Relaxed structures: TiSi2 on InAs(110)

The contact is strained to fit the semiconductor's face, in one or more orientations, and the learned potential PET-MAD chose the terminations. DFT then relaxed each cell, with the semiconductor's middle held.

A periodic cell with two interfaces (As46In42Si70Ti42), relaxed in r2SCAN:
200
Lattice="-8.6379 0 0 -4.319 -12.2159 0 -0.2875 1.3165 38.5883" pbc="T T T"
As -10.797 -10.689 1.08
As -6.478 -10.689 1.08
In -8.638 -6.108 1.08
In -4.319 -6.108 1.08
As -6.478 -4.581 1.08
As -2.159 -4.581 1.08
In -8.638 0 1.08
In -4.319 0 1.08
In -10.797 -9.162 3.239
In -6.478 -9.162 3.239
As -8.638 -7.635 3.239
As -4.319 -7.635 3.239
In -6.478 -3.054 3.239
In -2.159 -3.054 3.239
As -8.638 -1.527 3.239
As -4.319 -1.527 3.239
As -10.797 -10.689 5.399
As -6.478 -10.689 5.399
In -8.638 -6.108 5.399
In -4.319 -6.108 5.399
As -6.478 -4.581 5.399
As -2.159 -4.581 5.399
In -8.638 0 5.399
In -4.319 0 5.399
As -8.614 -7.897 7.377
In -2.135 -2.957 7.484
In -6.501 -2.886 7.459
In -10.9 -9.23 7.588
As -4.314 -7.544 7.619
As -8.666 -1.413 7.611
As -4.289 -1.437 7.6
In -6.335 -9.28 7.655
In -8.819 -6.33 9.358
As -6.784 -4.428 9.58
As -10.917 -10.92 9.667
In -4.565 -5.885 9.783
In -4.151 0.058 9.85
As -6.349 -10.502 9.999
As -2.411 -4.119 9.952
In -8.761 -0.31 10.143
Ti -8.893 -4.281 11.183
As -4.157 -2.579 11.23
As -3.958 -7.956 11.358
As -8.938 -8.853 11.816
Ti -10.448 -11.152 12.044
Ti -10.526 -6.479 11.995
Si -7.779 -6.524 11.965
Ti -1.937 -1.62 11.998
Ti -6.239 -8.77 12.052
Ti -6.137 -3.897 12.08
Si -3.985 -10.054 12.847
Si -4.005 -5.21 12.817
Si -8.246 -2.522 12.773
Si -3.991 -0.166 12.79
Si -6.154 -11.264 13.239
Si -1.825 -4.007 13.29
Si -6.138 -1.387 13.278
Si -6.076 -6.328 13.504
Si -10.539 -8.875 13.565
Ti -3.951 -2.687 13.955
Ti -8.334 -0.241 14.019
Ti -8.278 -10.068 14.091
Ti -4.002 -7.598 14.085
Ti -8.264 -5.092 14.061
Si -10.419 -6.396 14.729
Si -10.467 -11.252 14.837
Si -6.177 -8.787 14.782
Si -6.103 -3.889 14.812
Si -1.825 -1.5 14.794
Si -3.994 -10.012 15.403
Si -8.292 -7.58 15.405
Si -3.969 -5.157 15.407
Si -8.294 -2.681 15.355
Si -3.971 -0.267 15.37
Ti -6.143 -11.259 16.075
Ti -6.145 -6.358 16.141
Ti -1.809 -3.922 16.069
Ti -6.141 -1.469 16.084
Ti -10.44 -8.804 16.155
Si -8.294 -5.125 16.841
Si -3.972 -2.703 16.8
Si -8.306 -0.249 16.841
Si -8.283 -10.039 16.861
Si -3.98 -7.585 16.858
Si -10.459 -11.253 17.449
Si -10.45 -6.357 17.435
Si -6.136 -3.906 17.445
Si -1.823 -1.476 17.433
Si -6.135 -8.806 17.451
Ti -3.976 -10.031 18.186
Ti -8.297 -7.579 18.16
Ti -3.976 -5.14 18.161
Ti -8.294 -2.693 18.165
Ti -3.982 -0.252 18.165
Si -6.143 -11.245 18.875
Si -10.453 -8.799 18.894
Si -6.136 -6.367 18.897
Si -1.817 -3.918 18.858
Si -6.136 -1.474 18.863
Si -8.295 -10.02 19.505
Si -3.976 -7.583 19.517
Si -8.291 -5.139 19.488
Si -3.979 -2.703 19.477
Si -8.302 -0.251 19.509
Ti -10.458 -11.244 20.212
Ti -6.137 -8.806 20.239
Ti -10.445 -6.363 20.217
Ti -6.135 -3.918 20.202
Ti -1.828 -1.479 20.215
Si -8.296 -7.582 20.94
Si -3.975 -5.151 20.915
Si -8.294 -2.696 20.917
Si -3.981 -0.239 20.928
Si -3.974 -10.026 20.962
Si -6.125 -6.365 21.542
Si -6.144 -1.472 21.547
Si -6.129 -11.249 21.571
Si -10.459 -8.785 21.558
Si -1.812 -3.927 21.561
Ti -3.97 -2.681 22.219
Ti -8.294 -10.02 22.286
Ti -3.983 -7.589 22.343
Ti -8.289 -5.147 22.273
Ti -8.3 -0.264 22.313
Si -10.465 -11.23 22.928
Si -6.104 -3.92 22.908
Si -6.139 -8.812 23.043
Si -10.453 -6.362 23.039
Si -1.817 -1.482 22.984
Si -12.634 -10.048 23.64
Si -8.299 -7.586 23.598
Si -3.943 -5.127 23.569
Si -8.293 -2.705 23.584
Si -3.963 -0.203 23.585
Ti -10.491 -8.798 24.332
Ti -6.101 -6.38 24.307
Ti -6.115 -11.232 24.441
Ti -10.437 -3.928 24.379
Ti -6.122 -1.498 24.356
Si -3.834 -2.571 24.829
Si -8.295 -9.948 25.103
Si -8.336 -5.305 25.135
Si -8.308 -0.347 25.163
Si -3.989 -7.586 25.256
Si -6.279 -4.117 25.343
Si -10.421 -11.198 25.377
Si -10.526 -6.409 25.636
Si -1.813 -1.504 25.618
Si -6.17 -8.635 25.706
Ti -8.258 -2.794 26.308
Ti -3.952 -0.215 26.339
Ti -3.959 -5.008 26.362
Ti -12.667 -10.164 26.458
Ti -8.438 -7.612 26.455
As -5.281 -2.531 26.839
As -6.326 -10.984 27.122
As -10.432 -3.965 27.094
Ti -6.782 -0.378 27.264
In -9.722 -9.944 27.663
In -7.628 -5.049 27.916
In -11.822 -8.018 28.38
In -6.489 -8.243 28.632
As -4.925 -5.916 28.644
In -2.382 -1.61 28.566
As -8.802 0.143 28.713
As -9.055 -7.046 29.007
As -4.859 -0.24 28.986
In -7.155 -2.28 29.166
As -11.087 -9.199 30.936
In -9.068 -4.981 30.92
As -2.403 -3.152 30.886
As -6.689 -9.398 31.023
In -4.507 -4.787 30.998
In -8.959 -10.779 31.088
In -4.492 -10.836 31.102
As -6.83 -3.539 31.341
In -11.085 -7.845 33.19
In -6.766 -7.845 33.19
As -8.925 -6.318 33.19
As -4.607 -6.318 33.19
In -6.766 -1.737 33.19
In -2.447 -1.737 33.19
As -8.925 -0.21 33.19
As -4.607 -0.21 33.19
In -8.925 -10.899 35.349
In -4.606 -10.899 35.349
As -11.085 -9.372 35.349
As -6.766 -9.372 35.349
In -8.925 -4.791 35.349
In -4.607 -4.791 35.349
As -6.766 -3.264 35.349
As -2.447 -3.264 35.349
In -11.085 -7.845 37.509
In -6.766 -7.845 37.509
As -8.925 -6.318 37.509
As -4.607 -6.318 37.509
In -6.766 -1.737 37.509
In -2.447 -1.737 37.509
As -8.925 -0.21 37.509
As -4.607 -0.21 37.509

A periodic cell with two interfaces (As50In48Si66Ti38), relaxed in r2SCAN:
202
Lattice="-8.6379 0 0 -4.319 -12.2159 0 3.9194 4.9379 40.5509" pbc="T T T"
As -10.797 -10.689 1.08
As -6.478 -10.689 1.08
In -8.638 -6.108 1.08
In -4.319 -6.108 1.08
As -6.478 -4.581 1.08
As -2.159 -4.581 1.08
In -4.319 0 1.08
In 0 0 1.08
In -10.797 -9.162 3.239
In -6.478 -9.162 3.239
As -8.638 -7.635 3.239
As -4.319 -7.635 3.239
In -6.478 -3.054 3.239
In -2.16 -3.054 3.239
As -8.638 -1.527 3.239
As -4.319 -1.527 3.239
As -10.797 -10.689 5.399
As -6.478 -10.689 5.399
In -8.638 -6.108 5.399
In -4.319 -6.108 5.399
As -6.478 -4.581 5.399
As -2.16 -4.581 5.399
In -4.319 0 5.399
In 0 0 5.399
As -8.611 -1.655 7.404
In -10.813 -9.081 7.536
In -6.543 -9.066 7.493
As -4.357 -7.597 7.549
As -4.308 -1.567 7.547
In -6.441 -3.145 7.633
In -2.151 -3.121 7.62
As -8.672 -7.533 7.657
In -0.024 0.106 9.291
As -6.497 -10.642 9.573
In -4.385 0.11 9.585
As -10.87 -10.615 9.678
In -4.273 -6.115 9.741
As -2.119 -4.597 9.839
As -6.455 -4.574 9.899
In -8.57 -6.184 10.023
As -0.334 -1.41 11.385
As -4.462 -1.315 11.777
In -6.71 -2.821 11.942
In -5.958 -9.631 11.983
As -3.892 -7.488 11.956
In -2.474 -3.099 12.04
In -11.316 -10.016 12.28
As -7.954 -7.78 12.311
Ti -10.224 -6.815 13.109
As -8.84 -4.597 13.58
Ti -0.283 -1.785 13.737
Ti -8.899 -9.655 13.828
Ti -4.537 -5.851 13.822
Si -4.342 -0.031 13.803
Si -0.465 0.903 13.767
Si -4.875 -3.346 14.103
Ti -6.834 -7.742 14.859
Si -6.72 -5.16 14.914
Ti -2.394 -3.768 14.902
Si -6.769 -2.025 14.924
Si -2.378 -0.997 14.907
Ti -6.77 0.638 14.86
Si -2.337 -8.829 14.993
Si -2.469 1.811 14.952
Si -2.57 -6.398 15.277
Ti -4.574 -9.814 16.104
Si -4.681 -7.133 16.137
Ti -8.883 -5.657 16.115
Ti -4.566 -1.609 16.069
Si -0.209 -0.314 16.13
Si -8.912 -8.36 16.159
Si -4.485 -4.486 16.241
Si -0.3 -2.925 16.175
Si -4.615 1.203 16.194
Ti -6.735 -3.649 17.23
Si -6.734 -9.055 17.322
Si -6.769 -6.426 17.334
Si -2.433 -2.333 17.323
Si -6.712 -0.889 17.327
Ti -2.398 0.408 17.287
Ti -2.446 -7.736 17.426
Si -2.372 -4.968 17.389
Si -6.755 1.765 17.364
Ti -8.901 -9.747 18.534
Si -4.607 -8.476 18.534
Si -8.898 -6.999 18.543
Ti -4.583 -5.714 18.518
Si -8.855 -4.365 18.542
Si -4.586 -2.928 18.51
Ti -0.256 -1.611 18.498
Si -4.561 -0.289 18.523
Si -0.272 1.125 18.545
Ti -6.748 -7.737 19.724
Si -2.418 -6.393 19.741
Si -6.717 -4.981 19.704
Ti -2.409 -3.641 19.704
Si -6.748 -2.33 19.697
Si -2.412 -0.902 19.712
Ti -6.738 0.422 19.71
Si -2.43 1.732 19.715
Si -2.426 -9.042 19.75
Si -8.912 -8.439 20.917
Si -4.574 -7.024 20.89
Ti -8.879 -5.687 20.902
Si -4.569 -4.365 20.867
Si -0.243 -2.936 20.885
Ti -4.587 -1.618 20.88
Si -0.274 -0.291 20.901
Si -4.582 1.133 20.908
Ti -0.276 2.448 20.92
Si -2.392 -2.311 22.042
Si -6.768 -9.06 22.086
Ti -2.414 -7.711 22.127
Si -6.73 -6.424 22.093
Si -2.395 -4.943 22.078
Ti -6.732 -3.671 22.073
Si -6.755 -0.9 22.072
Ti -2.43 0.425 22.104
Si -6.737 1.735 22.095
Ti -4.562 -5.668 23.232
Si -4.532 -2.946 23.229
Si -4.599 -8.427 23.261
Si -8.88 -7.005 23.301
Si -8.885 -4.389 23.288
Ti -0.273 -1.618 23.341
Si -4.608 -0.309 23.256
Si -0.285 1.163 23.284
Ti -4.593 2.453 23.332
Ti -2.382 -3.596 24.449
Si -6.651 -2.443 24.354
Si -2.464 -0.888 24.444
Si -2.456 -9 24.481
Ti -6.755 -7.781 24.506
Si -2.353 -6.301 24.505
Si -6.758 -5.065 24.501
Ti -6.777 0.414 24.512
Si -2.456 1.719 24.506
Si -4.48 -6.934 25.474
Si -4.649 -4.432 25.542
Si -0.384 -0.002 25.643
Si -8.895 -8.354 25.748
Si -0.233 -3.101 25.68
Ti -4.528 -1.755 25.671
Si -4.664 1.021 25.74
Ti -8.874 -5.683 25.77
Ti -0.346 2.652 25.762
Si -7.067 -1.256 26.46
Ti -2.426 -7.678 26.848
Ti -6.681 -3.726 26.769
Ti -2.553 0.317 26.829
Si 1.902 1.855 26.838
Si -2.599 3.028 26.86
As -2.371 -2.68 26.991
Ti -4.54 2.179 28.176
In -4.999 -7.696 28.32
As -6.844 -5.678 28.435
As -2.576 -5.792 28.45
In -4.79 -1.423 28.524
In -0.549 -1.024 28.514
In -8.934 -7.235 28.738
As -6.776 0.489 28.813
As -2.863 0.38 29.277
In -2.521 -4.27 30.648
In -6.923 -4.292 30.708
As -0.395 -2.662 30.666
As -4.738 -2.805 30.783
As -0.409 3.547 30.84
As -4.69 3.399 30.921
In 1.693 1.992 30.982
In -2.473 2.025 31.249
As -2.558 -5.681 32.935
In -4.727 -1.238 32.928
In -0.372 -1.247 32.932
In -9.063 -7.212 33.044
In -4.715 -7.203 33.024
As -6.901 -5.714 32.963
As 1.765 0.318 33.013
As -2.545 0.245 33.135
In -6.878 -4.224 35.152
In -2.559 -4.224 35.152
As -4.718 -2.697 35.152
As -0.4 -2.697 35.152
In -2.559 1.884 35.152
In 1.76 1.884 35.152
As -4.718 3.411 35.152
As -0.4 3.411 35.152
In -9.037 -7.278 37.312
In -4.719 -7.278 37.312
As -6.878 -5.751 37.312
As -2.559 -5.751 37.312
In -4.718 -1.17 37.312
In -0.4 -1.17 37.312
As -2.559 0.357 37.312
As 1.76 0.357 37.312
In -6.878 -4.224 39.471
In -2.559 -4.224 39.471
As -4.718 -2.697 39.471
As -0.4 -2.697 39.471
In -2.559 1.884 39.471
In 1.76 1.884 39.471
As -4.718 3.411 39.471
As -0.4 3.411 39.471

A periodic cell with two interfaces (As51In48Si63Ti37), relaxed in r2SCAN:
199
Lattice="-4.319 6.1079 0 -12.9569 -6.1079 0 3.6509 -0.1204 39.6379" pbc="T T T"
As -10.797 -4.581 1.08
In -12.957 0 1.08
In -8.638 0 1.08
In -4.319 0 1.08
In 0 0 1.08
As -10.797 1.527 1.08
As -6.478 1.527 1.08
As -2.16 1.527 1.08
In -10.797 -3.054 3.239
In -6.478 -3.054 3.239
As -12.957 -1.527 3.239
As -8.638 -1.527 3.239
As -4.319 -1.527 3.239
In -6.478 3.054 3.239
In -2.16 3.054 3.239
As -4.319 4.581 3.239
As -10.797 -4.581 5.399
In -12.957 0 5.399
In -8.638 0 5.399
In -4.319 0 5.399
In 0 0 5.399
As -10.797 1.527 5.399
As -6.478 1.527 5.399
As -2.16 1.527 5.399
As -12.992 -1.657 7.447
As -8.623 -1.567 7.509
In -6.462 3.088 7.549
In -2.304 3.059 7.497
In -10.768 -3.126 7.604
In -6.432 -3.038 7.56
As -4.367 4.71 7.622
As -4.308 -1.474 7.668
As -10.881 1.379 9.647
In -8.548 -0.096 9.684
As -2.168 1.594 9.688
In -12.728 -0.613 9.824
As -6.49 1.628 9.754
As -10.562 -4.534 9.856
In -4.357 0.046 9.926
In 0.139 0.082 9.981
In -2.597 3.892 11
Ti -8.724 -4.321 11.677
In -11.406 -2.377 11.737
As -8.714 -1.733 11.807
In -6.409 3.388 11.869
In -9.814 1.942 12.003
As -5.163 -0.715 12.604
As -14.108 -0.481 12.641
As -0.801 0.926 12.589
As -3.712 3.35 13.348
Si -11.584 0.466 13.393
Si -7.647 1.405 13.426
Ti -11.447 -4.64 13.56
Ti -7.048 -2.439 13.614
Ti -2.791 -0.461 13.602
Ti -13.741 -2.683 14.038
Ti -9.342 -0.532 14.094
Ti -5.087 1.446 14.202
Si -8.95 -4.253 14.283
Si -4.361 -2.551 14.255
Si -0.059 -0.532 14.37
Si -11.135 -2.492 14.93
Si -2.448 1.531 15.046
Si -14.833 -0.508 15.114
Si -6.792 -0.457 15.061
Si -6.235 3.599 15.106
Si -10.394 1.572 15.206
Si -8.454 -2.449 15.74
Si 0.168 1.556 15.738
Si -4.145 -0.481 15.759
Ti -12.169 -0.408 15.871
Ti -3.495 3.635 15.938
Ti -7.833 1.604 15.96
Ti -10.116 -4.509 16.497
Ti -5.796 -2.451 16.498
Ti -1.46 -0.445 16.532
Si -13.764 -2.478 16.661
Si -9.488 -0.42 16.696
Si -5.132 1.593 16.734
Si -11.764 1.626 17.303
Si -7.438 3.676 17.306
Si -3.123 5.697 17.343
Si -11.233 -2.442 17.447
Si -6.909 -0.412 17.522
Si -2.584 1.609 17.512
Si -13.495 -0.401 18.062
Si -9.211 1.639 18.088
Si -4.866 3.673 18.093
Ti -8.556 -2.422 18.282
Ti -4.223 -0.383 18.299
Ti 0.082 1.654 18.285
Ti -10.846 -0.38 18.874
Ti -6.526 1.663 18.892
Ti -2.191 3.694 18.873
Si -10.18 -4.444 19.064
Si -5.853 -2.409 19.068
Si -1.54 -0.377 19.086
Si -12.463 -2.388 19.666
Si -8.171 -0.366 19.684
Si -3.834 1.681 19.696
Si -7.621 -4.431 19.827
Si -3.282 -2.378 19.81
Si 1.025 -0.353 19.832
Si -9.917 -2.378 20.443
Si -5.597 -0.338 20.425
Si -1.286 1.692 20.446
Ti -13.58 -0.331 20.623
Ti -9.26 1.691 20.616
Ti -4.937 3.733 20.641
Ti -11.551 -4.388 21.232
Ti -7.217 -2.368 21.228
Ti -2.913 -0.328 21.245
Si -10.91 -0.315 21.433
Si -6.617 1.718 21.443
Si -2.261 3.769 21.435
Si -4.52 -2.339 21.948
Si -8.874 -4.381 22.04
Si -0.23 -0.295 22.028
Si -12.626 -2.31 22.178
Si -8.339 -0.3 22.194
Si -4.054 1.727 22.218
Si -14.964 -0.232 22.804
Si -10.587 1.731 22.792
Si -6.297 3.763 22.813
Ti -9.97 -2.319 22.994
Ti -5.672 -0.288 22.956
Ti -1.34 1.756 23.002
Ti -7.96 1.768 23.625
Ti -3.67 3.812 23.618
Ti -12.201 -0.322 23.677
Si -11.643 -4.275 23.824
Si -7.307 -2.323 23.782
Si -2.969 -0.333 23.821
Si -1.119 3.884 24.193
Si -4.857 -2.227 24.311
Si -9.598 -0.219 24.435
Si -9.033 -4.352 24.522
Si -0.41 -0.173 24.509
Si -5.355 1.711 24.507
Si -7.164 -0.253 24.997
Si -2.914 1.793 24.995
Ti -10.686 1.856 25.327
Ti -6.317 3.882 25.349
Si -10.999 -2.478 25.351
Ti 2.146 -0.142 25.4
Ti -0.201 1.918 25.908
Ti -8.506 -2.394 26.022
Si -12.957 -1.474 26.027
Ti -4.307 -0.29 26.012
As -3.714 4.033 26.188
As -8.488 2.887 26.283
As -6.609 -0.827 27.167
In -9.909 -0.243 27.419
As -2.803 1.677 27.373
In -6.122 1.8 27.534
In -1.233 -0.569 27.694
As -7.477 -4.323 27.763
As 1.17 1.103 27.812
In -13.701 -0.012 28.096
As -4.802 -1.529 29.698
As -9.375 -1.547 29.791
In -11.42 -3.227 29.852
In -7.012 -2.93 29.956
In -7.164 2.821 30.039
In -2.879 3.038 29.962
As -0.754 -1.64 30.063
As -0.636 4.405 30.057
As -7.162 -4.616 32.037
In -4.941 -0.259 31.991
In -13.599 -0.076 32.145
In -9.372 -0.112 32.062
In -0.649 -0.049 32.137
As -2.852 1.403 32.055
As 1.519 1.432 32.071
As -7.122 1.277 32.15
In -11.466 -3.174 34.239
In -7.147 -3.174 34.239
As -9.306 -1.647 34.239
As -4.987 -1.647 34.239
As -0.668 -1.647 34.239
In -7.146 2.934 34.239
In -2.828 2.934 34.239
As -0.668 4.461 34.239
As -7.147 -4.701 36.399
In -13.625 -0.12 36.399
In -9.306 -0.12 36.399
In -4.987 -0.12 36.399
In -0.668 -0.12 36.399
As -7.147 1.407 36.399
As -2.827 1.407 36.399
As 1.491 1.407 36.399
In -11.466 -3.174 38.558
In -7.147 -3.174 38.558
As -9.306 -1.647 38.558
As -4.987 -1.647 38.558
As -0.668 -1.647 38.558
In -7.146 2.934 38.558
In -2.828 2.934 38.558
As -0.668 4.461 38.558

A periodic cell with two interfaces (As48In48Si56Ti32), relaxed in r2SCAN:
184
Lattice="-8.6379 0 0 -4.319 -12.2159 0 -0.6451 -3.5787 38.1299" pbc="T T T"
In -8.638 -12.216 1.08
In -4.319 -12.216 1.08
As -10.797 -10.689 1.08
As -6.478 -10.689 1.08
In -8.638 -6.108 1.08
In -4.319 -6.108 1.08
As -6.478 -4.581 1.08
As -2.16 -4.581 1.08
In -10.797 -9.162 3.239
In -6.478 -9.162 3.239
As -8.638 -7.635 3.239
As -4.319 -7.635 3.239
In -6.478 -3.054 3.239
In -2.159 -3.054 3.239
As -8.638 -1.527 3.239
As -4.319 -1.527 3.239
In -8.638 -12.216 5.399
In -4.319 -12.216 5.399
As -10.797 -10.689 5.399
As -6.478 -10.689 5.399
In -8.638 -6.108 5.399
In -4.319 -6.108 5.399
As -6.478 -4.581 5.399
As -2.16 -4.581 5.399
In -10.828 -9.09 7.516
In -2.166 -3.014 7.545
As -8.627 -1.56 7.49
In -6.42 -9.209 7.609
As -8.597 -7.665 7.569
As -4.341 -7.563 7.58
In -6.514 -3.115 7.578
As -4.363 -1.536 7.577
As -10.878 -10.672 9.585
In -4.382 -5.868 9.645
In -8.67 -12.103 9.672
As -6.322 -10.887 9.691
In -8.642 -6.064 9.673
In -12.818 -12.543 9.827
As -2.133 -4.473 9.759
As -6.573 -4.389 9.896
As -4.411 -7.502 11.718
In -7.408 -2.304 11.765
In -11.198 -9.463 11.935
As -9.28 -13.275 12.005
In -6.161 -9.711 12.041
As -8.919 -7.64 11.966
In -1.658 -3.334 12.165
Ti -6.541 -6.733 12.954
As -5.727 -12.591 13.224
Si -9.51 -11.213 13.308
Si -9.702 -5.767 13.301
Si -5.299 -4.204 13.409
Ti -12.151 -11.573 13.969
Ti -3.539 -6.595 13.966
Ti -3.407 -1.757 13.951
Ti -8.001 -9.124 14.073
Ti -7.804 -4.267 14.063
Si -3.544 -9.106 14.704
Si -7.747 -1.818 14.678
Si -3.35 -4.185 14.794
Si -7.727 -11.555 14.879
Si -7.932 -6.738 14.982
Si -5.691 -10.297 15.09
Si -10 -12.859 15.236
Si -1.242 -3.024 15.244
Si -10.07 -7.932 15.298
Si -5.721 -5.564 15.289
Ti -5.644 -3.059 15.933
Ti -5.632 -12.795 15.952
Ti -10.007 -10.375 15.96
Ti -5.674 -7.942 16.007
Ti -9.991 -5.479 16.011
Si -12.144 -11.589 16.703
Si -3.524 -6.694 16.742
Si -3.486 -1.812 16.729
Si -7.858 -9.136 16.767
Si -7.815 -4.252 16.761
Si -3.51 -9.142 17.295
Si -7.828 -1.807 17.326
Si -7.82 -11.592 17.388
Si -7.833 -6.696 17.442
Si -3.511 -4.258 17.358
Ti -9.976 -12.805 17.992
Ti -5.673 -10.351 18.006
Ti -10.004 -7.911 18.049
Ti -5.668 -5.477 18.031
Ti -1.348 -3.03 18.04
Si -9.979 -10.367 18.735
Si -5.664 -12.796 18.755
Si -5.665 -7.923 18.78
Si -9.989 -5.47 18.787
Si -5.661 -3.027 18.761
Si -7.83 -14.021 19.378
Si -12.136 -11.585 19.376
Si -7.833 -9.143 19.423
Si -3.514 -6.681 19.407
Si -7.825 -4.258 19.419
Ti -12.148 -14.021 20.118
Ti -3.518 -9.135 20.113
Ti -7.825 -11.584 20.158
Ti -7.824 -6.7 20.153
Ti -3.506 -4.237 20.154
Si -9.991 -12.8 20.786
Si -5.659 -10.369 20.806
Si -10.006 -7.899 20.779
Si -5.664 -5.482 20.82
Si -1.343 -3.03 20.844
Si -5.66 -12.814 21.438
Si -9.994 -10.345 21.373
Si -5.647 -7.932 21.444
Si -5.686 -3.021 21.418
Si -9.988 -5.479 21.465
Ti -7.825 -14.021 22.164
Ti -12.139 -11.603 22.161
Ti -7.818 -9.157 22.218
Ti -3.504 -6.675 22.204
Ti -7.838 -4.263 22.217
Si -12.167 -14.027 22.942
Si -3.491 -9.133 22.926
Si -7.817 -6.725 22.946
Si -7.821 -11.637 22.999
Si -3.535 -4.196 23.01
Si -5.56 -10.394 23.33
Si -5.61 -5.456 23.328
Si -10.021 -12.79 23.351
Si -9.966 -7.922 23.353
Si -1.375 -3.023 23.417
Ti -9.991 -10.333 24.01
Ti -5.692 -7.921 24.233
Ti -9.963 -5.518 24.172
Ti -5.74 -2.955 24.176
Ti -5.696 -12.782 24.297
Si -7.51 -10.015 24.819
Si -7.525 -4.703 24.816
Si -11.989 -11.636 24.876
As -3.557 -6.563 24.969
Ti -8.938 -12.111 25.637
As -7.63 -6.943 25.804
As -11.712 -13.857 25.95
As -7.407 -14.052 26.083
In -4.904 -9.776 26.222
In -10.097 -8.379 26.17
In -4.69 -4.332 26.266
In -0.9 -3.41 26.261
As -9.324 -11.11 28.154
In -11.429 -12.7 28.412
In -7.221 -12.71 28.431
As -5.004 -11.225 28.447
In -2.523 -6.889 28.399
In -7.172 -6.383 28.413
As -9.359 -4.893 28.512
As -4.745 -5.36 28.626
In -9.25 -9.754 30.517
As -7.161 -8.118 30.477
As -11.393 -14.263 30.551
As -7.133 -14.228 30.584
In -4.997 -9.661 30.57
As -2.768 -8.245 30.64
In -4.917 -3.584 30.583
In -9.28 -3.482 30.67
In -11.442 -12.741 32.731
In -7.123 -12.741 32.731
As -9.283 -11.214 32.731
As -4.964 -11.214 32.731
In -7.123 -6.633 32.731
In -2.805 -6.633 32.731
As -9.283 -5.106 32.731
As -4.964 -5.106 32.731
As -11.442 -14.268 34.891
As -7.123 -14.268 34.891
In -9.283 -9.687 34.891
In -4.964 -9.687 34.891
As -7.123 -8.16 34.891
As -2.805 -8.16 34.891
In -9.283 -3.579 34.891
In -4.964 -3.579 34.891
In -11.442 -12.741 37.05
In -7.123 -12.741 37.05
As -9.283 -11.214 37.05
As -4.964 -11.214 37.05
In -7.123 -6.633 37.05
In -2.805 -6.633 37.05
As -9.283 -5.106 37.05
As -4.964 -5.106 37.05
